Relaxed crystal structures

RbScO2 (P63/mmc), relaxed in r2SCAN:
{"group": "P6_3/mmc", "cell": {"a": 3.249, "c": 12.786}, "sites": [["Rb", "2c", "1/3", "2/3", 0.25], ["Sc", "2a", 0, 0, 0], ["O", "4f", "1/3", "2/3", 0.584]]}

ScO(OH) (Pnma), relaxed in r2SCAN:
{"group": "Pnma", "cell": {"a": 10.304, "b": 3.213, "c": 4.781}, "sites": [["Sc", "4c", 0.1456, 0.25, 0.0681], ["O", "4c", 0.3046, 0.25, 0.8108], ["O", "4c", 0.4416, 0.25, 0.3084], ["H", "4c", 0.4111, 0.25, 0.1138]]}

CsMgScS3 (Cmcm), relaxed in r2SCAN:
{"group": "Cmcm", "cell": {"a": 3.946, "b": 15.537, "c": 10.345}, "sites": [["Cs", "4c", 0, 0.2627, 0.25], ["Mg", "4c", 0, 0.5389, 0.25], ["Sc", "4a", 0, 0, 0], ["S", "4c", 0, 0.9504, 0.25], ["S", "8f", 0, 0.3913, 0.5454]]}
